Relaxed structures: Hg0.3125Zn0.4375Cd0.25S/GaAs on GaAs(110)

Each layer is strained to the substrate's lattice, and an alloy is one quasirandom cell.

Bulk Hg0.3125Zn0.4375Cd0.25S, strained in its (110) plane (4 Cd, 5 Hg, 16 S and 7 Zn atoms), relaxed in r2SCAN+rVV10:
32
Lattice="7.9917 0 0 0 11.302 0 0 0 8.009" pbc="T T T"
Zn 4.015 0.029 0.935
Cd 7.952 0.036 0.914
S 5.988 4.031 0.876
S 2.001 4.072 0.873
Hg 7.972 5.615 0.934
Hg 4.012 5.653 0.945
S 5.858 9.897 0.879
S 2.111 10.015 1.013
S 4.04 1.158 2.999
Cd 5.954 2.784 3.05
S 7.991 7.088 3.004
Cd 5.945 8.57 3.05
S 7.968 1.291 3.111
Hg 2.058 2.758 3.062
S 4 6.935 3.146
Cd 2.049 8.548 3.066
S 1.995 10.155 5.015
Zn 4.017 0.044 5.065
Zn 7.966 0.049 5.063
S 5.853 4.181 5.134
Zn 4.021 5.612 5.065
Hg 7.977 5.583 5.065
S 5.99 10.04 5.13
S 2.138 4.224 5.156
S 7.991 1.531 6.87
S 4.137 7.099 6.861
S 3.995 1.397 7.004
Zn 2.037 2.742 6.968
Zn 5.955 2.731 6.962
S 7.853 7.251 7.001
Hg 2.048 8.528 6.966
Zn 5.948 8.584 6.96

A superlattice of the two layers (32 As, 8 Cd, 32 Ga, 10 Hg, 32 S and 14 Zn atoms), relaxed in r2SCAN:
128
Lattice="7.9917 0 0 0 11.302 0 0 0 32.0014" pbc="T T T"
Hg 0.002 5.695 0.805
Hg 3.987 5.742 0.876
S 2.111 9.793 0.917
S 5.88 9.778 0.943
Zn 3.998 11.217 0.948
S 2 4.046 0.976
S 5.986 4.055 0.955
Cd 7.988 11.25 0.955
S 4.031 0.979 3.041
Cd 5.945 2.622 3.027
Hg 2.061 2.597 3.085
S 0 6.926 3.066
Cd 2.043 8.379 3.067
Cd 5.951 8.384 3.121
S 7.966 1.136 3.179
S 3.996 6.788 3.234
S 1.995 9.994 5.017
S 5.847 3.998 5.147
Zn 4.024 5.446 5.126
Hg 7.97 5.397 5.097
Zn 4.018 11.182 5.118
Zn 7.966 11.193 5.126
S 2.141 4.056 5.191
S 5.992 9.884 5.179
S 0.001 1.37 6.936
S 4.141 6.932 6.925
S 3.995 1.242 7.045
Zn 2.036 2.587 7.007
Zn 5.957 2.579 6.998
S 7.856 7.076 7.036
Hg 2.044 8.359 6.966
Zn 5.958 8.415 7.001
S 2.007 3.923 8.915
S 5.987 3.884 8.916
S 5.869 9.741 8.919
Hg 4.013 5.514 9.037
Hg 7.976 5.465 8.998
S 2.114 9.844 9.034
Zn 4.015 11.159 8.965
Cd 7.964 11.182 8.999
S 4.047 0.976 11.038
Hg 2.069 2.573 11.069
Cd 5.956 2.608 11.067
S 0.004 6.944 11.065
Cd 2.05 8.412 11.109
Cd 5.952 8.425 11.087
S 7.97 1.122 11.212
S 4.002 6.8 11.233
S 5.861 4.039 13.133
S 2.14 4.065 13.143
Hg -0.001 5.431 13.111
Zn 4.019 5.461 13.142
S 1.998 9.977 13.083
Zn 4.014 11.168 13.108
S 5.993 9.865 13.187
Zn 7.973 11.177 13.165
S 3.997 1.351 14.997
S 7.987 1.395 15.006
S 4.113 6.932 14.978
Zn 2.02 2.728 15.061
Zn 5.97 2.73 15.063
S 7.878 7.042 15.106
Zn 5.969 8.431 15.054
Hg 2.055 8.502 15.209
As 1.988 4.309 16.915
As 5.984 9.969 16.94
Ga 4.039 0.121 17.017
Ga 7.936 0.127 17
As 5.992 4.265 16.953
Ga 4.01 5.68 16.972
Ga 7.964 5.696 17.008
As 1.993 10.124 17.134
As 3.996 7.195 18.918
As 4.001 1.581 18.978
As 7.98 1.574 18.972
Ga 1.993 2.991 18.964
Ga 5.992 2.992 19.014
As 7.986 7.194 18.955
Ga 1.995 8.61 19.031
Ga 5.992 8.625 18.971
Ga 3.989 5.803 20.94
Ga 3.993 0.141 20.964
Ga 7.99 0.138 20.957
As 1.995 4.383 20.977
As 5.99 4.399 21
Ga 0.001 5.801 20.967
As 1.997 10.027 21.016
As 5.99 10.028 20.976
As 3.992 7.213 22.945
As 3.995 1.554 22.968
As 7.989 1.558 22.952
Ga 1.998 2.969 22.975
Ga 5.99 2.97 22.983
As -0.001 7.216 22.963
Ga 1.997 8.625 23.006
Ga 5.991 8.624 22.976
Ga 3.995 5.796 24.933
Ga 7.989 5.795 24.946
Ga 3.996 0.151 24.975
Ga 7.989 0.151 24.952
As 1.997 4.385 24.975
As 5.991 4.385 24.979
As 1.996 10.042 24.992
As 5.992 10.036 24.977
As 7.989 1.575 26.936
As 3.994 7.208 26.93
As 7.99 7.202 26.941
As 3.995 1.577 26.968
Ga 1.996 2.984 26.987
Ga 5.993 2.985 26.987
Ga 1.996 8.619 26.979
Ga 5.993 8.62 26.975
Ga 7.99 0.179 28.932
Ga -0.001 5.79 28.933
Ga 3.994 5.782 28.909
As 1.999 10.075 28.948
Ga 3.995 0.184 28.975
As 2.001 4.374 29.016
As 5.988 4.377 29.01
As 5.99 10.072 28.954
As 7.989 1.538 30.933
As 3.994 7.24 30.85
As 0.002 7.285 30.856
Ga 2.018 8.633 30.906
Ga 5.975 8.627 30.918
Ga 2.019 2.872 30.976
Ga 5.969 2.875 30.961
As 3.995 1.453 31.05
